Relaxed crystal structures

CdSnAs2 (I-42d), relaxed in r2SCANh:
{"group": "I-42d", "cell": {"a": 6.132, "c": 11.965}, "sites": [["Cd", "4a", 0, 0, 0], ["Sn", "4b", 0, 0, 0.5], ["As", "8d", 0.2554, 0.25, 0.125]]}
